Relaxed surfaces of LuRhO3 (Pnma)

Miller indices refer to the conventional cell with roughly a = 5.7 Å, b = 7.5 Å, c = 5.2 Å. A slab's termination, or an adsorbate's site, needn't be the most stable one. Unless it was free, the lattice is the bulk crystal's, which may come from another functional.

A (121) slab (16 Lu, 48 O and 16 Rh atoms), relaxed in r2SCAN:
80
Lattice="7.6902 0 0 -0.7197 10.7265 0 0 0 25.5141" pbc="T T F"
O 6.718 9.083 7.627
O 3.88 1.875 7.835
O -0.019 3.296 7.832
O 3.997 7.057 7.885
O 2.024 5.075 8.05
Lu 2.043 2.811 8.468
Lu 5.775 2.776 8.623
Rh 0.185 5.111 8.718
Rh -0.363 10.529 8.717
Rh 4.222 0.11 8.782
O 1.606 9.96 8.812
O 6.18 0.667 8.879
Rh 3.804 5.337 8.853
Lu 5.792 7.74 8.872
Lu 2.258 7.91 8.959
O 5.835 5.053 9.268
O 0.267 7.066 9.423
O 4.221 9.057 9.733
O 1.113 1.474 9.869
O 3.329 3.656 9.995
O 3.058 6.364 10.363
O 0.583 4.367 10.501
O -0.613 9.635 10.478
O 3.959 0.706 10.629
O 6.105 2.63 10.75
Lu 6.07 0.172 11.127
Lu 1.989 0.002 11.236
O 5.788 7.151 11.257
Rh 0.013 7.87 11.318
Rh 0.361 2.56 11.424
Rh 3.898 7.884 11.405
O 1.951 8.597 11.362
Rh 4.172 2.547 11.452
Lu 6.34 5.045 11.467
Lu 2.337 4.882 11.803
O 2.261 2.501 12.178
O 4.443 4.379 12.319
O 0.677 6.252 12.392
O 0.008 0.832 12.455
O 4.629 9.395 12.536
O 7.266 3.657 12.979
O 4.916 1.493 13.06
O 3.528 6.8 13.122
O -0.238 8.673 13.195
O 1.944 10.551 13.336
Lu 1.868 8.17 13.711
Lu 5.556 8.007 14.047
Rh 0.307 5.168 14.109
Rh 0.033 10.505 14.062
Rh 3.844 10.492 14.091
O 2.254 4.455 14.152
Rh 4.192 5.182 14.196
Lu 2.936 2.324 14.278
O 6.107 5.901 14.257
Lu 6.545 2.153 14.387
O 5.79 10.422 14.764
O 0.966 1.619 14.885
O 4.818 3.417 15.036
O 3.622 8.685 15.013
O 1.147 6.688 15.151
O 0.876 9.396 15.519
O 3.811 0.851 15.645
O -0.016 3.995 15.781
O 3.938 5.986 16.091
O 6.06 7.999 16.246
O 6.435 1.658 16.635
Lu 1.947 5.142 16.556
Lu 6.103 5.312 16.642
Rh 0.703 2.216 16.732
O 2.599 3.092 16.702
Rh 0.401 7.715 16.661
Rh 4.568 2.523 16.797
Rh 4.02 7.941 16.796
Lu 6.12 10.276 16.891
Lu 2.162 10.241 17.047
O 2.181 7.977 17.464
O 0.208 5.995 17.629
O 1.045 0.45 17.679
O 4.224 9.756 17.682
O 5.178 3.969 17.887

A (100) slab (8 Lu, 24 O and 8 Rh atoms), relaxed in r2SCAN:
40
Lattice="5.177 0 0 0 7.5125 0 0 0 25.9115" pbc="T T F"
O 0.71 3.928 7.738
O 0.71 7.341 7.738
Lu 5.132 1.878 8.347
O 3.06 5.634 8.294
Rh 2.412 3.815 8.731
Rh 2.412 7.454 8.731
Lu 5.109 5.634 8.844
O 1.847 1.878 9.131
O 4.224 0.496 9.8
O 4.224 3.261 9.8
O 1.84 4.106 10.59
O 1.84 7.163 10.59
Lu 2.848 1.878 11.105
O 4.578 5.634 11.058
Rh 0.089 3.76 11.496
Rh 0.089 7.509 11.496
O 0.792 1.878 11.878
Lu 2.57 5.634 12.012
O 3.637 0.498 12.662
O 3.637 3.258 12.662
O 1.049 4.255 13.25
O 1.049 7.014 13.25
Lu 5.159 1.878 13.899
O 3.381 5.634 14.033
Rh 2.677 0.004 14.416
Rh 2.677 3.753 14.416
Lu 0.26 5.634 14.807
O 1.989 1.878 14.853
O 4.428 0.35 15.322
O 4.428 3.407 15.322
O 1.635 4.252 16.112
O 1.635 7.017 16.112
O 4.436 5.634 16.78
Lu 2.521 1.878 17.067
Rh 5 0.059 17.18
Rh 5 3.697 17.18
O 0.471 1.878 17.617
Lu 2.544 5.634 17.564
O 3.299 0.171 18.173
O 3.299 3.585 18.173

A (001) slab (8 Lu, 24 O and 8 Rh atoms), relaxed in r2SCAN:
40
Lattice="5.6865 0 0 0 7.5125 0 0 0 24.8223" pbc="T T F"
O 4.863 0.393 7.744
O 4.802 3.723 7.721
O 3.199 5.77 7.833
Lu 5.341 5.805 8.404
Lu 0.248 2.085 8.46
Rh 3.047 0.088 8.621
Rh 3.005 3.952 8.569
O 2.464 1.989 9.032
O 1.078 4.329 9.47
O 1.203 7.043 9.474
O 4.076 6.75 10.081
O 5.26 1.874 10.424
O 3.713 4.027 10.407
Lu 2.289 5.662 10.908
Rh 5.611 3.786 11.13
Rh 5.654 7.487 11.077
Lu 3.167 1.966 11.211
O 0.289 5.641 11.856
O 1.74 0.465 11.965
O 1.599 3.212 12.147
O 4.442 0.547 12.647
O 4.583 3.294 12.83
O 3.132 5.63 12.939
Lu 0.323 1.793 13.583
Rh 2.811 3.784 13.717
Rh 2.767 7.486 13.665
Lu 5.133 5.61 13.887
O 2.417 1.885 14.371
O 0.87 7.244 14.388
O 1.233 4.521 14.713
O 4.046 4.228 15.321
O 3.921 6.943 15.324
O 5.307 1.77 15.763
Rh 0.204 3.671 16.174
Rh 0.161 7.319 16.225
Lu 3.091 1.674 16.335
Lu 2.498 5.466 16.391
O 0.356 5.501 16.962
O 1.959 0.036 17.073
O 2.02 3.365 17.051

A (010) slab (8 Lu, 24 O and 8 Rh atoms), relaxed in r2SCAN with the first 14 atoms held:
40
Lattice="5.177 0 0 0 5.6865 0 0 0 28.8784" pbc="T T F"
O 0.908 1.772 12.763
O 1.68 4.616 12.763
Rh 0 0 13.254
Rh 2.589 2.843 13.254
O 3.497 1.071 13.746
O 4.269 3.914 13.746
O 0.732 0.327 15.132
Lu 5.016 2.362 15.132
O 1.856 3.17 15.132
Lu 2.75 5.205 15.132
O 3.497 1.071 16.519
O 4.269 3.914 16.519
Rh 0 0 17.011
Rh 2.589 2.843 17.011
O 0.551 0.313 7.448
O 2.037 3.156 7.448
Lu 0.154 2.357 7.949
Lu 2.434 5.2 7.949
O 3.522 1.154 8.821
O 4.244 3.997 8.821
Rh 5.133 0.031 9.448
Rh 2.633 2.874 9.448
O 0.883 1.854 9.956
O 1.705 4.697 9.956
O 3.34 2.521 11.34
O 4.426 5.364 11.34
Lu 2.435 0.51 11.471
Lu 0.154 3.354 11.471
O 0.874 1.804 17.433
O 1.715 4.647 17.433
O 3.318 2.5 18.844
O 4.447 5.344 18.844
Lu 2.388 0.421 18.989
Lu 0.2 3.264 18.989
O 1.001 1.682 20.211
O 1.588 4.525 20.211
Rh 5.043 0.004 20.69
Rh 2.722 2.847 20.69
O 3.456 1.052 21.079
O 4.31 3.895 21.079

A (201) slab (20 Lu, 60 O and 20 Rh atoms), relaxed in r2SCAN:
100
Lattice="7.5125 0 0 0 11.8129 0 0 0 27.8333" pbc="T T F"
O 5.033 2.074 6.939
Rh 4.038 0.819 7.828
Lu 1.742 6.348 8.262
O 1.902 8.553 8.322
O 0.367 4.422 8.418
O 3.147 4.64 8.467
Lu 5.877 3.271 8.553
O 3.484 11.092 8.86
O 7.158 6.987 8.968
Rh 0.104 9.007 9.034
Rh 3.706 9.077 8.965
O 0.302 10.98 9.006
O 4.111 7.136 9.068
O 4.115 2.039 9.421
O 7.067 1.835 9.504
Lu 1.908 3.181 9.496
O 5.651 9.519 9.543
Lu 5.922 11.668 9.823
O 5.583 4.696 10.125
Rh 7.49 5.397 10.209
Rh 3.711 5.508 10.214
O 1.833 6.232 10.348
Lu 1.886 11.091 10.402
O 1.922 1.378 10.783
Lu 5.705 7.714 10.797
O 3.108 9.173 10.855
O 0.322 8.779 10.976
O 0.56 3.774 11.305
Rh 3.809 1.814 11.424
O 3.3 3.822 11.359
Rh 0.035 1.834 11.474
O 4.389 11.671 11.564
O 7.041 11.656 11.656
O 4.181 6.536 11.934
O 6.916 6.283 11.956
Lu 1.949 7.65 11.992
O 5.68 2.316 12.09
Lu 5.557 4.458 12.348
O 5.646 9.151 12.534
Rh 0.016 9.948 12.624
Rh 3.79 10.007 12.588
O 1.901 10.788 12.638
Lu 1.895 3.699 13.082
O 1.873 5.86 13.28
O 3.352 1.739 13.447
Lu 5.669 0.556 13.453
O 0.563 1.789 13.477
O 0.482 8.285 13.74
O 3.266 8.376 13.785
Rh 7.501 6.295 13.901
Rh 3.745 6.381 13.932
O 7.022 4.3 14.048
O 4.238 4.391 14.094
Lu 1.912 0.307 14.38
O 4.32 10.887 14.357
O 7.108 10.937 14.386
O 5.629 6.816 14.553
Lu 5.651 8.977 14.751
O 5.657 1.888 15.195
Rh 0.034 2.669 15.245
Rh 3.773 2.728 15.209
O 1.889 3.525 15.299
Lu 1.8 8.218 15.486
O 1.924 10.36 15.743
Lu 5.705 5.026 15.842
O 0.424 6.14 15.899
O 3.16 6.393 15.877
O 3.284 1.02 16.177
O 0.633 1.006 16.27
Rh 3.791 10.842 16.359
Rh 0.053 10.862 16.409
O 4.316 8.902 16.529
O 7.056 8.854 16.474
O 4.078 3.898 16.857
O 6.864 3.503 16.978
Lu 1.948 4.962 17.036
O 5.678 11.298 17.05
Lu 5.643 1.585 17.432
O 5.589 6.444 17.485
Rh 7.467 7.168 17.62
Rh 3.734 7.279 17.625
O 1.826 7.98 17.708
Lu 2.166 1.009 18.011
O 1.894 3.157 18.291
Lu 5.664 9.495 18.337
O 3.311 10.841 18.329
O 0.359 10.637 18.412
O 4.059 1.696 18.827
Rh 3.86 3.669 18.799
O 0.355 5.54 18.765
Rh 7.462 3.599 18.869
O 3.402 5.689 18.865
O 7.24 1.584 18.973
Lu 2.121 9.405 19.28
O 6.903 8.037 19.366
O 4.123 8.254 19.416
O 5.659 4.124 19.511
Lu 5.498 6.328 19.571
Rh 0.281 0.045 20.005
O 1.277 10.602 20.895

A (111) slab (16 Lu, 48 O and 16 Rh atoms), relaxed in r2SCAN with the first 32 atoms held:
80
Lattice="7.6902 0 0 3.4852 8.4317 0 0 0 28.8835" pbc="T T F"
O 6.128 4.754 12.049
Lu 6.412 7.405 12.066
Lu 10.04 7.297 12.279
O 4.904 0.324 12.469
O 3.954 2.936 12.562
Rh 4.205 4.955 12.736
Rh 8.05 4.955 12.736
O 4.456 6.974 12.911
O 7.711 1.155 13.003
Lu 6.06 2.614 13.194
Lu 1.998 2.506 13.407
O 2.282 5.157 13.424
O 7.316 6.483 13.876
O 2.643 0.545 14.2
O 7.711 3.626 14.262
Rh 4.205 8.302 14.442
Rh 8.05 8.302 14.442
O 4.904 4.547 14.621
O 9.972 7.627 14.683
O 5.299 1.69 15.008
O 2.643 3.016 15.459
Lu 2.927 5.667 15.477
Lu 6.555 5.558 15.689
O 4.904 7.018 15.88
O 8.158 1.198 15.973
Rh 4.565 3.217 16.147
Rh 8.41 3.217 16.147
O 8.661 5.236 16.322
O 7.711 7.849 16.414
Lu 2.575 0.876 16.605
Lu 6.203 0.768 16.817
O 6.487 3.418 16.835
Rh 6.264 4.841 7.581
O 5.976 2.981 7.889
O 4.155 8.305 8.004
O 4.516 5.321 8.113
Lu 6.675 1.122 8.695
O 9.716 6.281 8.713
Lu 2.373 0.754 9.051
O 7.447 4.85 9.08
O 8.519 2.287 9.182
O 4.609 0.363 9.333
Rh 7.891 6.745 9.322
Rh 3.908 6.798 9.316
O 3.531 2.813 9.538
Lu 1.878 4.223 9.718
O 5.878 7.137 9.94
Lu 5.299 4.13 9.967
O 10.795 8.269 10.485
O 6.177 2.286 10.768
O 3.544 5.317 10.819
Rh 4.248 1.618 11.014
Rh 8.106 1.638 11.072
O 8.317 6.351 11.27
O 2.325 0.993 11.356
O 8.812 3.47 11.606
O 3.824 4.739 17.293
O 4.309 1.799 17.589
O 10.308 7.254 17.63
Rh 4.548 6.574 17.851
Rh 8.361 6.559 17.938
O 1.395 3.002 18.08
O 6.461 5.855 18.252
O 5.286 8.421 18.401
O 6.775 1.312 18.896
Lu 6.939 3.718 18.896
Lu 3.114 4.051 19.236
Rh 4.722 1.537 19.499
Rh 1.086 1.559 19.543
O 8.056 7.911 19.504
O 9.153 5.578 19.577
O 5.079 3.46 19.779
O 4.146 6.058 19.773
Lu 10.316 7.644 19.866
O 2.942 1.945 20.171
Lu 5.957 7.3 20.266
O 0.801 0.084 20.907
O 8.38 3.029 20.869
Rh 8.154 4.85 21.086
O 6.992 6.091 21.727

A (021) slab (16 Lu, 48 O and 16 Rh atoms), relaxed in r2SCAN:
80
Lattice="5.6865 0 0 0 12.7924 0 0 0 28.0613" pbc="T T F"
O 3.229 11.286 7.558
O 4.367 7.749 8.249
O 1.707 8.202 8.278
Lu 3.239 9.516 8.749
Rh 2.846 6.629 8.823
Rh 2.759 12.574 8.761
O 1.084 5.474 8.853
O 0.249 2.785 9.025
Lu 2.255 3.532 9.005
O 3.841 4.918 9.471
Lu 0.224 7.472 9.64
O 0.997 12.571 9.555
O 3.069 1.679 9.788
Rh 5.642 4.434 10.216
Rh 0.077 10.923 10.249
O 4.096 12.069 10.157
Lu 5.223 1.308 10.33
O 1.931 10.089 10.441
O 4.642 9.192 10.63
O 2.379 7.073 10.669
O 1.777 3.927 11.124
O 5.34 6.141 11.32
O 4.63 3.251 11.593
Rh 2.855 8.756 11.679
Lu 2.422 12.02 11.676
Rh 2.837 2.279 11.772
Lu 3.316 5.445 11.808
O 1.077 1.239 11.904
O 0.329 11.307 12.201
O 3.85 0.67 12.511
O 1.188 8.297 12.795
O 3.237 10.407 12.846
O 3.897 7.612 13.06
Lu 0.468 3.568 13.193
Rh 0.024 6.644 13.242
Rh 5.68 0.198 13.283
O 1.748 5.551 13.358
Lu 5.24 9.614 13.374
O 2.53 2.85 13.696
O 4.585 5 13.782
O 1.742 12.536 14.279
O 5.373 1.894 14.365
Lu 2.397 7.922 14.688
O 4.591 11.986 14.703
Rh 2.837 4.546 14.778
Rh 2.867 10.893 14.819
Lu 3.311 1.177 14.868
O 1.054 9.925 15.001
O 0.394 7.129 15.216
O 4.031 9.24 15.267
O 1.007 4.074 15.55
O 3.173 6.23 15.86
O 3.92 3.505 16.157
Rh 5.68 2.465 16.289
Lu 0.473 12.091 16.254
Lu 5.266 5.517 16.386
Rh 0.012 8.78 16.382
O 1.787 1.493 16.468
O 2.497 11.395 16.742
O 4.62 0.817 16.937
O 1.799 8.345 17.432
O 5.223 10.463 17.392
O 4.774 7.447 17.621
Lu 2.38 3.436 17.731
Rh 2.799 0.311 17.845
Rh 2.92 6.614 17.812
O 1.253 5.468 17.904
O 0.226 3.065 18.273
Lu 3.067 10.065 18.422
O 3.841 4.966 18.507
O 0.998 12.619 18.59
O 3.092 1.959 19.036
Lu 5.099 1.212 19.057
Rh 0.003 10.908 19.238
O 3.927 12.063 19.208
Rh 5.602 4.962 19.301
Lu 0.396 8.02 19.312
O 4.55 9.334 19.784
O 1.524 9.788 19.813
O 0.385 6.251 20.504

A (110) slab (24 Lu, 72 O and 24 Rh atoms), relaxed in r2SCAN:
120
Lattice="10.3541 0 0 5.177 9.422 0 0 0 28.8422" pbc="T T F"
O 7.213 3.373 7.348
O 6.201 6.511 8.109
O 6.584 0.453 8.197
Rh 5.874 2.454 8.189
O 11.466 6.923 8.323
Lu 7.831 5.102 8.467
Rh 12.992 8.314 8.453
O 7.736 9.272 8.474
Lu 12.79 4.761 8.618
O 9.32 0.539 8.699
Lu 5.849 8.509 8.716
O 1.802 2.733 8.834
O 4.617 4.137 8.828
O 9.879 4.385 8.872
O 4.438 1.514 9.002
Lu 9.903 8.701 9.019
O 13.915 6.7 9.151
O 8.775 6.874 9.353
Lu 10.186 2.408 9.682
Rh 5.251 5.841 9.775
Rh 7.668 0.94 9.891
Rh 2.742 1.299 9.865
Rh 10.468 6.003 9.961
O 6.881 4.721 10.331
O 12.197 5.113 10.553
O 5.924 7.606 10.66
Lu 5.231 3.086 10.81
O 11.1 7.771 10.797
O 0.999 0.99 10.94
O 8.791 9.199 10.954
O 8.48 2.513 11.096
O 6.126 1.087 11.205
Lu 13.154 7.097 11.317
O 13.696 9.257 11.311
O 3.251 2.58 11.352
Lu 7.984 7.238 11.457
O 4.341 5.179 11.551
O 9.382 5.426 11.574
Rh 7.823 4.218 12.079
Rh 5.192 8.948 12.062
Rh 2.571 4.262 12.214
Rh 10.381 9.013 12.212
O 11.24 3.298 12.735
O 6.107 3.296 12.766
Lu 2.338 1.394 12.937
Lu 7.681 1.358 12.909
O 7.117 5.926 13.001
O 12.221 6.013 13.011
O 4.227 7.472 13.145
O 6.914 8.676 13.17
O 9.493 7.531 13.351
O 9.722 0.832 13.505
O 11.95 8.826 13.516
O 4.398 0.878 13.559
Lu 10.221 5.448 13.599
Lu 5.086 5.45 13.624
O 8.731 3.65 13.815
O 3.406 3.425 13.875
Rh 5.177 2.558 14.421
Rh 10.354 2.558 14.421
Rh 7.766 7.269 14.421
Rh 12.943 7.269 14.421
O 1.623 1.466 15.027
O 6.948 1.691 14.967
Lu 5.31 9.09 15.243
Lu 10.445 9.087 15.219
O 5.956 4.238 15.284
O 10.987 4.284 15.337
O 3.581 5.712 15.326
O 6.038 7.007 15.492
O 8.617 5.862 15.672
O 11.304 7.066 15.697
O 13.665 8.525 15.831
O 8.414 8.611 15.842
Lu 8.016 3.722 15.905
Lu 2.673 3.758 15.934
O 4.247 1.82 16.076
O 9.468 1.818 16.107
Rh 7.783 0.854 16.628
Rh 5.15 5.525 16.631
Rh 2.531 0.898 16.763
Rh 10.339 5.59 16.781
O 6.149 9.112 17.268
O 11.19 9.359 17.291
Lu 7.547 7.3 17.385
O 7.103 2.536 17.491
O 12.189 5.281 17.532
Lu 12.731 7.441 17.525
O 4.228 4.029 17.637
O 1.875 2.603 17.747
O 9.355 4.126 17.902
O 6.74 5.339 17.889
Lu 5.123 2.029 18.033
O 4.431 6.767 18.045
O 9.607 6.931 18.183
O 8.511 0.003 18.289
O 3.473 0.395 18.511
Rh 5.063 8.535 18.881
Rh 7.612 3.816 18.977
Rh 2.687 4.176 18.951
Rh 10.28 8.697 19.067
Lu 10.522 2.708 19.16
O 6.756 7.664 19.489
O 11.97 7.838 19.691
O 5.917 3.602 19.84
Lu 5.628 5.837 19.824
O 0.475 0.731 19.97
O 5.737 0.978 20.014
O 8.553 2.383 20.008
O 11.388 4.577 20.143
Lu 9.682 6.029 20.126
Lu 7.918 0.355 20.225
Lu 2.523 0.014 20.375
O 7.796 5.266 20.369
Rh 12.893 6.224 20.39
O 14.419 7.615 20.519
O 3.77 4.663 20.646
Rh 4.48 2.662 20.653
O 9.33 8.027 20.733
O 3.141 1.743 21.495
